Relaxed structures: CoAl on AlSb(001)

The contact is strained to fit the semiconductor's face, in one or more orientations, and the learned potential PET-MAD chose the terminations. DFT then relaxed each cell, with the semiconductor's middle held.

A periodic cell with two interfaces (Al41Co20Sb20), relaxed in r2SCAN:
81
Lattice="4.3701 4.3701 0 -4.3701 4.3701 0 2.193 1.7212 41.8469" pbc="T T T"
Al 2.185 2.185 0.772
Al 2.185 6.555 0.772
Sb -2.185 4.37 2.318
Sb 2.185 4.37 2.318
Al 0 4.37 3.863
Al 4.37 4.37 3.863
Sb 0 2.185 5.408
Sb 0 6.555 5.408
Al 2.184 6.517 6.905
Al 2.181 2.136 6.992
Sb -2.211 4.245 8.505
Sb 2.169 4.389 8.486
Al 4.337 4.337 10.074
Al -0.016 4.353 10.056
Sb 0.637 2.151 11.556
Sb -0.749 6.498 11.582
Sb 2.124 6.197 12.026
Al 0.694 2.216 14.323
Al -0.987 5.754 14.329
Al 1.637 4.874 14.354
Al 2.434 7.461 14.366
Al -0.169 8.331 14.467
Co -0.151 3.977 15.719
Co 2.452 3.088 15.781
Co -2.767 4.862 15.75
Co 3.356 5.727 15.833
Co 0.718 6.592 15.841
Al 0.716 2.227 17.264
Al 1.595 4.84 17.266
Al -1.028 5.711 17.262
Al 2.472 7.472 17.263
Al -0.156 8.339 17.282
Co 2.462 3.088 18.703
Co -0.156 3.968 18.698
Co -2.774 4.843 18.701
Co 3.341 5.716 18.713
Co 0.72 6.588 18.709
Al 0.715 2.217 20.147
Al 1.592 4.836 20.146
Al -1.027 5.711 20.146
Al 2.468 7.464 20.146
Al -0.157 8.334 20.146
Co 2.464 3.087 21.58
Co -0.156 3.964 21.595
Co -2.777 4.838 21.582
Co 3.336 5.717 21.591
Co 0.721 6.581 21.589
Al 0.711 2.216 23.028
Al 4.213 3.963 23.008
Al 1.585 4.835 23.029
Al -1.025 5.709 23.028
Al 2.471 7.464 23.029
Co 2.46 3.093 24.453
Co 3.325 5.728 24.52
Co 0.733 6.572 24.532
Co 1.598 9.199 24.459
Co -0.154 3.962 24.58
Al 4.208 3.97 25.806
Al 0.738 2.172 25.944
Al -1.045 5.749 25.935
Al 1.617 4.799 25.973
Al 2.447 7.492 25.97
Sb 2.045 1.745 28.282
Sb 2.156 4.629 28.732
Sb 2.209 7.595 28.742
Al 0.006 8.295 30.205
Al 0.007 3.919 30.259
Sb -0.104 6.118 31.797
Sb 4.447 6.091 31.806
Al 2.172 6.097 33.27
Al -2.192 6.097 33.427
Sb 2.187 3.948 34.893
Sb 2.192 8.245 34.892
Al 0.008 3.906 36.439
Al 0.008 8.276 36.439
Sb 0.008 6.091 37.984
Sb 4.378 6.091 37.984
Al -2.177 6.091 39.529
Al 2.193 6.091 39.529
Sb 2.193 3.906 41.074
Sb 2.193 8.276 41.074

A periodic cell with two interfaces (Al77Co36Sb38), relaxed in r2SCAN:
151
Lattice="8.7402 0 0 0 8.7402 0 -3.6405 2.2066 40.9916" pbc="T T T"
Al 2.185 2.185 0.772
Al 6.555 2.185 0.772
Al 2.185 6.555 0.772
Al 6.555 6.555 0.772
Sb 2.185 4.37 2.318
Sb 6.555 4.37 2.318
Sb 2.185 8.74 2.318
Sb 6.555 8.74 2.318
Al 0 4.37 3.863
Al 4.37 4.37 3.863
Al 0 8.74 3.863
Al 4.37 8.74 3.863
Sb 0 2.185 5.408
Sb 4.37 2.185 5.408
Sb 0 6.555 5.408
Sb 4.37 6.555 5.408
Al 6.556 2.181 6.893
Al 2.185 2.181 7.006
Al 2.185 6.555 6.957
Al 6.555 6.554 6.957
Sb 6.554 4.318 8.442
Sb 6.556 8.787 8.448
Sb 2.185 4.407 8.555
Sb 2.187 8.698 8.563
Al -0.057 4.3 10.052
Al 4.426 4.299 10.054
Al -0.057 8.8 10.062
Al 4.429 8.8 10.064
Sb -0.666 6.544 11.517
Sb 5.046 6.543 11.514
Sb 0.179 2.184 11.659
Sb 4.187 2.183 11.664
Sb 2.191 6.569 12.063
Al 2.19 2.199 13.995
Al -0.737 2.2 14.111
Al 5.124 2.2 14.11
Al 2.191 5.12 14.238
Al -0.708 5.181 14.216
Al 5.095 5.178 14.215
Al -0.708 7.962 14.222
Al 2.191 8.02 14.239
Al 5.095 7.964 14.221
Co 0.733 3.662 15.492
Co 3.653 3.663 15.494
Co 6.562 3.674 15.473
Co 0.734 9.478 15.495
Co 3.652 9.477 15.497
Co 6.562 9.466 15.476
Co 0.719 6.57 15.63
Co 3.667 6.571 15.632
Co 6.562 6.57 15.602
Al -0.718 2.201 16.917
Al 2.192 2.201 16.908
Al 5.103 2.2 16.918
Al -0.72 5.096 16.973
Al 2.192 5.098 16.972
Al 5.105 5.096 16.975
Al -0.72 8.045 16.975
Al 2.191 8.042 16.973
Al 5.105 8.044 16.977
Co 0.735 3.646 18.328
Co 3.652 3.647 18.334
Co 6.56 3.644 18.328
Co 0.735 9.494 18.329
Co 3.652 9.494 18.335
Co 6.56 9.497 18.328
Co 0.736 6.57 18.362
Co 3.651 6.57 18.368
Co 6.559 6.57 18.357
Al -0.723 2.2 19.715
Al 2.195 2.2 19.715
Al 5.103 2.2 19.725
Al -0.724 5.111 19.726
Al 2.194 5.11 19.727
Al 5.105 5.109 19.736
Al -0.724 8.029 19.726
Al 2.194 8.03 19.727
Al 5.106 8.031 19.736
Co 0.734 3.653 21.088
Co 3.66 3.654 21.117
Co 6.551 3.653 21.114
Co 0.735 6.57 21.105
Co 3.661 6.57 21.13
Co 6.549 6.57 21.126
Co 0.734 9.487 21.088
Co 3.659 9.486 21.117
Co 6.551 9.487 21.114
Al -0.737 2.2 22.479
Al 2.206 2.2 22.479
Al 5.105 2.2 22.541
Al -0.741 5.113 22.477
Al 2.21 5.112 22.477
Al 5.106 5.112 22.533
Al -0.741 8.027 22.477
Al 2.209 8.028 22.477
Al 5.106 8.029 22.533
Co 0.735 3.673 23.823
Co 0.735 9.467 23.822
Co 0.735 6.57 23.851
Co 3.643 3.658 23.956
Co 6.567 3.657 23.955
Co 3.631 6.57 23.976
Co 6.579 6.57 23.976
Co 3.642 9.481 23.955
Co 6.567 9.482 23.954
Al -0.72 2.199 25.215
Al 2.188 2.2 25.215
Al -0.658 5.106 25.233
Al 2.128 5.107 25.231
Al -0.658 8.034 25.232
Al 2.127 8.034 25.231
Al 5.106 5.131 25.338
Al 5.106 8.008 25.338
Al 5.105 2.2 25.455
Sb 0.736 2.203 27.387
Sb 5.097 4.211 27.79
Sb 5.098 8.95 27.784
Sb 0.72 5.057 27.939
Sb 0.722 8.089 27.938
Al -1.529 4.458 29.397
Al 2.977 4.458 29.39
Al -1.528 8.699 29.393
Al 2.978 8.698 29.387
Sb -1.409 2.207 30.879
Sb 2.866 2.207 30.875
Sb -1.523 6.58 31.017
Sb 2.976 6.579 31.013
Al 5.098 2.207 32.404
Al 0.73 2.207 32.49
Al 0.728 6.578 32.481
Al 5.097 6.577 32.602
Sb 5.099 4.345 34.044
Sb 0.73 4.395 34.034
Sb 0.73 8.76 34.034
Sb 5.099 8.809 34.044
Al -1.455 4.392 35.584
Al 2.915 4.392 35.584
Al -1.455 8.762 35.584
Al 2.915 8.762 35.584
Sb -1.455 2.207 37.129
Sb 2.915 2.207 37.129
Sb -1.455 6.577 37.129
Sb 2.915 6.577 37.129
Al 0.73 2.207 38.674
Al 5.1 2.207 38.674
Al 0.73 6.577 38.674
Al 5.1 6.577 38.674
Sb 0.73 4.392 40.219
Sb 5.1 4.392 40.219
Sb 0.73 8.762 40.219
Sb 5.1 8.762 40.219
